Relaxed surfaces of Tb2Co7B3 (P6/mmm)

Miller indices refer to the conventional cell with roughly a = 5.0 Å, c = 12.7 Å. A slab's termination, or an adsorbate's site, needn't be the most stable one. Unless it was free, the lattice is the bulk crystal's, which may come from another functional.

A (11-22) slab (30 B, 70 Co and 20 Tb atoms, net moment 65.4 μB), relaxed in r2SCAN with the first 42 atoms held:
120
Lattice="8.7201 0 0 0 13.5559 0 0 0 27.0662" pbc="T T F"
Tb 0 3.973 11.733
B 2.907 3.973 11.733
B 5.813 3.973 11.733
Co 1.453 10.751 11.733
Tb 4.36 10.751 11.733
Co 7.267 10.751 11.733
Co 2.18 8.49 12.184
Co 6.54 8.49 12.184
Co 4.36 5.316 12.27
Co 2.18 2.163 12.364
Co 6.54 2.163 12.364
Co 0 12.545 12.45
Tb 0 6.734 12.837
B 2.907 6.653 12.805
B 5.813 6.653 12.805
Tb 4.36 0.277 12.966
B 1.453 0.359 12.998
B 7.267 0.359 12.998
Co 2.18 4.848 13.439
Co 6.54 4.848 13.439
Co 4.36 8.022 13.353
Co 0 1.696 13.533
Co 2.18 12.078 13.619
Co 6.54 12.078 13.619
B 1.453 3.038 14.07
Tb 4.36 3.038 14.07
B 7.267 3.038 14.07
Tb 0 9.816 14.07
Co 2.907 9.816 14.07
Co 5.813 9.816 14.07
Co 2.18 7.555 14.521
Co 6.54 7.555 14.521
Co 0 4.381 14.607
Co 2.18 1.228 14.702
Co 6.54 1.228 14.702
Co 4.36 11.61 14.788
B 1.453 5.718 15.142
B 7.267 5.718 15.142
Tb 4.36 5.799 15.175
Tb 0 12.899 15.303
B 2.907 12.98 15.335
B 5.813 12.98 15.335
Co 1.998 4.145 7.742
Co 0.027 1.111 7.826
Tb 0.026 8.195 8.174
Tb 4.332 1.749 8.314
B 1.516 2.26 8.316
B 3.481 8.22 8.318
B 5.309 8.283 8.344
B 7.304 2.163 8.476
Co 4.356 9.943 8.729
Co 8.631 3.653 8.806
Co 2.252 6.811 8.832
Co 6.503 6.885 8.912
Co 2.079 0.429 8.999
Co 6.639 0.399 9.009
Tb 4.366 4.916 9.328
B 1.489 5.002 9.4
B 7.197 4.995 9.38
Co 2.989 11.717 9.464
Co 5.722 11.715 9.461
Tb 8.716 11.668 9.462
Co 2.161 9.389 9.644
Co 6.571 9.432 9.666
Co 8.709 6.182 9.884
Co 2.225 3.121 9.991
Co 6.496 3.15 9.954
Co 4.359 13.484 10.19
B 1.463 7.613 10.435
B 7.274 7.643 10.476
Tb 0.018 1.206 10.644
B 5.832 1.289 10.649
B 2.882 1.281 10.657
Tb 4.357 7.659 10.685
Co 0.013 8.99 10.933
Co 2.192 5.789 11.115
Co 6.523 5.775 11.112
Co 4.359 2.627 11.151
Co 2.186 12.989 11.305
Co 6.541 13.003 11.307
Co 0.009 7.093 15.686
Co 2.164 3.91 15.758
Co 6.551 3.903 15.75
Co 4.358 0.773 15.91
Co 2.192 11.146 15.954
Co 6.512 11.156 15.963
Tb 4.362 8.895 16.289
Co 7.277 8.902 16.341
Tb 0.011 2.103 16.395
B 2.89 2.106 16.411
B 5.817 2.102 16.424
Co 1.463 8.906 16.422
Co 4.353 3.482 16.924
Co 2.16 6.615 16.894
Co 6.565 6.612 16.897
Co 2.233 0.295 17.093
Co 6.486 0.269 17.124
Co 8.695 10.734 17.254
B 5.845 4.721 17.446
B 2.833 4.693 17.488
Tb 8.714 4.906 17.535
B 1.437 12.008 17.618
Tb 4.35 12.025 17.63
B 7.226 12.015 17.632
Co 4.334 5.958 18.036
Co 2.112 2.912 18.062
Co 6.592 2.957 18.067
Co 6.512 10.059 18.145
Co 2.193 10.206 18.277
Co 8.636 13.312 18.272
B 7.311 1.234 18.614
Co 5.595 7.892 18.603
Co 3.101 7.971 18.588
Tb 0.021 8.161 18.632
B 1.475 1.141 18.762
Tb 4.341 1.652 18.776
Co 6.393 5.498 19.149
Co 0.015 2.324 19.24
Co 2.287 5.58 19.154
Co 1.983 12.775 19.315

A (10-15) slab (30 B, 70 Co and 20 Tb atoms, net moment 59.4 μB), relaxed in r2SCAN with the first 45 atoms held:
120
Lattice="5.0346 0 0 2.5173 25.1728 0 0 0 26.1615" pbc="T T F"
Co 3.776 19.603 11.166
Co 6.293 19.603 11.166
Co 5.035 3.776 11.367
B 5.035 10.514 11.411
Tb 2.517 22.254 11.399
Co 3.776 24.836 11.511
Co 6.293 24.836 11.511
Co 2.517 7.259 11.587
B 2.517 15.733 11.73
Co 5.035 12.493 11.931
Tb 2.517 2.517 12.094
B 2.517 9.255 12.138
B 5.035 20.952 12.05
Co 2.517 17.715 12.256
B 5.035 14.474 12.457
Co 5.035 22.948 12.601
Co 1.259 5.371 12.677
Co 3.776 5.371 12.677
Co 5.035 1.259 12.82
Tb 5.035 7.953 12.789
B 2.517 19.693 12.777
Co 1.259 10.605 13.021
Co 3.776 10.605 13.021
Tb 2.517 13.216 13.184
Co 3.776 15.827 13.346
Co 6.293 15.827 13.346
Co 2.517 0 13.547
B 2.517 6.738 13.591
Tb 5.035 18.478 13.579
Co 3.776 21.06 13.691
Co 6.293 21.06 13.691
Co 5.035 3.483 13.767
B 5.035 11.957 13.91
Co 2.517 8.717 14.111
B 2.517 17.176 14.23
B 5.035 5.479 14.318
Tb 2.517 23.914 14.274
Co 5.035 13.939 14.436
B 2.517 10.698 14.637
Co 2.517 19.172 14.781
Co 1.259 1.595 14.857
Co 3.776 1.595 14.857
Tb 2.517 4.177 14.969
B 5.035 15.917 14.957
Co 5.035 22.655 15.001
Tb 2.517 10.05 7.892
B 2.517 3.51 7.969
B 2.517 17.133 8.013
Co 5.035 0.137 8.093
Tb 5.035 15.45 8.229
Co 2.517 5.407 8.411
B 5.035 22.256 8.375
B 5.035 2.065 8.496
Co 3.757 12.879 8.468
Co 6.313 12.879 8.468
Co 5.035 8.714 8.618
Tb 2.517 20.647 8.578
Co 3.83 18.157 8.875
Co 6.239 18.157 8.875
Tb 2.517 0.812 8.984
Co 3.726 23.386 9.112
Co 6.344 23.386 9.112
Co 2.517 7.564 9.228
B 2.517 14.289 9.158
Co 1.188 3.456 9.262
Co 3.847 3.456 9.262
Co 5.035 10.999 9.335
B 5.035 19.625 9.477
Co 2.517 16.215 9.735
Tb 5.035 6.184 9.811
B 2.517 24.781 9.917
B 5.035 13.008 9.966
Co 5.035 21.488 10.128
B 2.517 18.259 10.33
Co 5.035 1.577 10.446
Co 1.264 9.177 10.515
Co 3.77 9.177 10.515
Tb 2.517 11.743 10.643
B 5.035 23.505 10.616
Co 2.517 5.048 10.672
Co 3.781 14.385 10.811
Co 6.288 14.385 10.811
Tb 5.035 16.919 11.023
Co 1.267 6.787 15.213
Co 3.767 6.787 15.213
Tb 5.035 9.457 15.369
Co 1.249 12.032 15.535
Co 3.786 12.032 15.535
Co 2.517 21.518 15.627
B 5.035 2.945 15.757
Tb 2.517 14.792 15.848
Co 3.797 17.326 15.839
Co 6.272 17.326 15.839
Co 5.035 24.838 15.926
B 2.517 8.153 16.058
Co 5.035 4.948 16.265
B 2.517 1.636 16.449
B 5.035 13.387 16.4
Tb 5.035 20.083 16.49
Co 2.517 10.159 16.578
B 5.035 6.89 16.861
Co 5.035 15.338 16.934
Co 3.783 22.96 17.017
Co 6.286 22.96 17.017
B 2.517 12.077 17.178
Co 1.315 3.035 17.254
Co 3.72 3.035 17.254
Tb 5.035 0.523 17.414
Co 2.517 18.485 17.431
Co 1.261 8.265 17.567
Co 3.774 8.265 17.567
Co 2.517 20.805 17.734
Tb 2.517 5.708 17.778
Co 5.035 17.567 17.78
Co 3.742 13.465 17.897
Co 6.327 13.465 17.897
B 5.035 24.325 17.862
B 5.035 4.15 18.003
Tb 5.035 11.098 18.052
Co 2.517 1.048 18.267

A (11-20) slab (30 B, 70 Co and 20 Tb atoms, net moment 70.7 μB), relaxed in r2SCAN with the first 48 atoms held:
120
Lattice="8.7201 0 0 0 12.5864 0 0 0 26.7078" pbc="T T F"
Co 1.453 0 11.466
Tb 4.36 0 11.466
Co 7.267 0 11.466
Co 0 1.932 11.466
Tb 4.36 3.32 11.466
B 1.453 3.407 11.466
B 7.267 3.407 11.466
Co 0 4.847 11.466
B 1.453 6.293 11.466
Tb 4.36 6.293 11.466
B 7.267 6.293 11.466
Co 0 7.739 11.466
B 1.453 9.179 11.466
B 7.267 9.179 11.466
Tb 4.36 9.267 11.466
Co 0 10.654 11.466
Co 2.18 1.932 12.725
Co 6.54 1.932 12.725
Co 2.18 4.847 12.725
Co 6.54 4.847 12.725
Co 2.18 7.739 12.725
Co 6.54 7.739 12.725
Co 2.18 10.654 12.725
Co 6.54 10.654 12.725
Tb 0 0 13.983
Co 2.907 0 13.983
Co 5.813 0 13.983
Co 4.36 1.932 13.983
Tb 0 3.32 13.983
B 2.907 3.407 13.983
B 5.813 3.407 13.983
Co 4.36 4.847 13.983
Tb 0 6.293 13.983
B 2.907 6.293 13.983
B 5.813 6.293 13.983
Co 4.36 7.739 13.983
B 2.907 9.179 13.983
B 5.813 9.179 13.983
Tb 0 9.267 13.983
Co 4.36 10.654 13.983
Co 2.18 1.932 15.242
Co 6.54 1.932 15.242
Co 2.18 4.847 15.242
Co 6.54 4.847 15.242
Co 2.18 7.739 15.242
Co 6.54 7.739 15.242
Co 2.18 10.654 15.242
Co 6.54 10.654 15.242
Co 2.317 4.893 7.648
Co 6.403 4.893 7.648
Co 2.317 7.693 7.648
Co 6.403 7.693 7.648
Co 2.283 1.918 7.717
Co 6.437 1.918 7.717
Co 2.283 10.669 7.717
Co 6.437 10.669 7.717
Co 3.058 0 8.894
Co 5.662 0 8.894
Co 4.36 2.049 8.873
B 2.839 3.414 8.903
B 5.881 3.414 8.903
Co 4.36 4.817 8.863
Co 4.36 7.769 8.863
B 2.839 9.172 8.903
B 5.881 9.172 8.903
Co 4.36 10.538 8.873
Tb 0 3.279 9.004
Tb 0 6.293 9.001
B 2.888 6.293 8.952
B 5.832 6.293 8.952
Tb 0 9.307 9.004
Tb 0 0 9.077
Co 2.162 1.942 10.17
Co 6.558 1.942 10.17
Co 2.162 4.844 10.198
Co 6.558 4.844 10.198
Co 2.162 7.742 10.198
Co 6.558 7.742 10.198
Co 2.162 10.645 10.17
Co 6.558 10.645 10.17
Co 1.485 0 16.41
Tb 4.36 0 16.437
Co 7.235 0 16.41
Tb 4.36 6.293 16.425
Co 0 1.968 16.509
Tb 4.36 3.299 16.47
B 1.466 3.382 16.491
B 7.254 3.382 16.491
Co 0 4.824 16.527
B 1.445 6.293 16.471
B 7.275 6.293 16.471
Co 0 7.763 16.527
B 1.466 9.204 16.491
B 7.254 9.204 16.491
Tb 4.36 9.287 16.47
Co 0 10.618 16.509
Co 2.175 1.949 17.827
Co 6.545 1.949 17.827
Co 2.131 4.85 17.836
Co 6.589 4.85 17.836
Co 2.131 7.737 17.836
Co 6.589 7.737 17.836
Co 2.175 10.638 17.827
Co 6.545 10.638 17.827
Tb 0 0 18.662
Co 3.062 0 18.829
Co 5.658 0 18.829
Tb 0 6.293 18.842
B 3.014 6.293 18.802
B 5.706 6.293 18.802
Tb 0 3.216 18.857
B 2.958 3.411 18.858
B 5.762 3.411 18.858
B 2.958 9.175 18.858
B 5.762 9.175 18.858
Tb 0 9.37 18.857
Co 4.36 2.099 19.017
Co 4.36 10.487 19.017
Co 4.36 4.864 19.124
Co 4.36 7.722 19.124

A (11-22) slab (30 B, 70 Co and 20 Tb atoms, net moment 62.4 μB), relaxed in r2SCAN:
120
Lattice="8.7201 0 0 0 13.5559 0 0 0 27.9684" pbc="T T F"
Co 0 0.924 8.001
Tb 4.36 1.509 8.213
B 1.61 1.874 8.763
B 7.111 1.874 8.763
Co 0 3.443 8.845
Co 2.042 6.923 8.769
Co 6.678 6.923 8.769
Co 2.069 13.548 8.907
Co 6.651 13.548 8.907
Tb 0 11.466 9.213
Tb 4.36 4.789 9.318
B 1.418 4.909 9.362
B 7.302 4.909 9.362
Co 3.108 11.522 9.483
Co 5.612 11.522 9.483
Co 0 6.231 9.758
Co 2.13 9.375 9.757
Co 6.591 9.375 9.757
Co 2.236 3.256 9.897
Co 6.484 3.256 9.897
Co 4.36 13.432 10.131
B 2.771 1.29 10.356
B 5.949 1.29 10.356
Tb 4.36 7.729 10.433
B 1.442 7.579 10.486
B 7.279 7.579 10.486
Tb 0 1.05 10.688
Co 0 8.926 10.811
Co 4.36 2.498 10.986
Co 2.239 5.767 10.985
Co 6.481 5.767 10.985
Co 2.202 12.935 11.229
Co 6.518 12.935 11.229
Tb 0 3.953 11.646
B 2.987 3.951 11.647
B 5.733 3.951 11.647
Co 1.464 10.734 11.588
Co 7.256 10.734 11.588
Tb 4.36 10.762 11.808
Co 2.174 8.502 12.116
Co 6.547 8.502 12.116
Co 2.2 2.155 12.239
Co 6.52 2.155 12.239
Co 4.36 5.367 12.174
Co 0 12.493 12.391
Tb 0 6.739 12.727
B 2.92 6.681 12.712
B 5.8 6.681 12.712
Tb 4.36 0.281 12.925
B 1.465 0.35 12.929
B 7.255 0.35 12.929
Co 2.197 4.846 13.343
Co 6.523 4.846 13.343
Co 4.36 8.059 13.266
Co 0 1.701 13.468
Co 2.163 12.088 13.564
Co 6.557 12.088 13.564
B 1.471 3.038 13.984
Tb 4.36 3.038 13.984
B 7.249 3.038 13.984
Tb 0 9.816 13.984
Co 2.838 9.816 13.984
Co 5.882 9.816 13.984
Co 2.163 7.544 14.404
Co 6.557 7.544 14.404
Co 0 4.376 14.5
Co 2.197 1.231 14.625
Co 6.523 1.231 14.625
Co 4.36 11.573 14.703
B 1.465 5.726 15.04
B 7.255 5.726 15.04
Tb 4.36 5.796 15.043
Tb 0 12.894 15.241
B 2.92 12.952 15.256
B 5.8 12.952 15.256
Co 0 7.14 15.577
Co 2.2 3.921 15.729
Co 6.52 3.921 15.729
Co 4.36 0.709 15.794
Co 2.174 11.131 15.853
Co 6.547 11.131 15.853
Tb 4.36 8.87 16.16
Tb 0 2.124 16.323
B 2.987 2.125 16.322
B 5.733 2.125 16.322
Co 1.464 8.899 16.381
Co 7.256 8.899 16.381
Co 2.202 6.698 16.74
Co 6.518 6.698 16.74
Co 2.239 0.31 16.984
Co 6.481 0.31 16.984
Co 4.36 3.579 16.982
Co 0 10.707 17.158
Tb 0 5.027 17.28
Tb 4.36 11.903 17.536
B 1.442 12.053 17.482
B 7.279 12.053 17.482
B 2.771 4.786 17.612
B 5.949 4.786 17.612
Co 4.36 6.201 17.838
Co 2.236 2.821 18.072
Co 6.484 2.821 18.072
Co 2.13 10.258 18.212
Co 6.591 10.258 18.212
Co 0 13.402 18.21
Co 3.108 8.11 18.485
Co 5.612 8.11 18.485
B 1.418 1.168 18.606
B 7.302 1.168 18.606
Tb 4.36 1.287 18.65
Tb 0 8.167 18.755
Co 0 2.634 19.123
Co 2.069 6.085 19.062
Co 6.651 6.085 19.062
B 1.61 4.202 19.206
B 7.111 4.202 19.206
Co 2.042 12.71 19.199
Co 6.678 12.71 19.199
Tb 4.36 4.568 19.756
Co 0 5.153 19.968
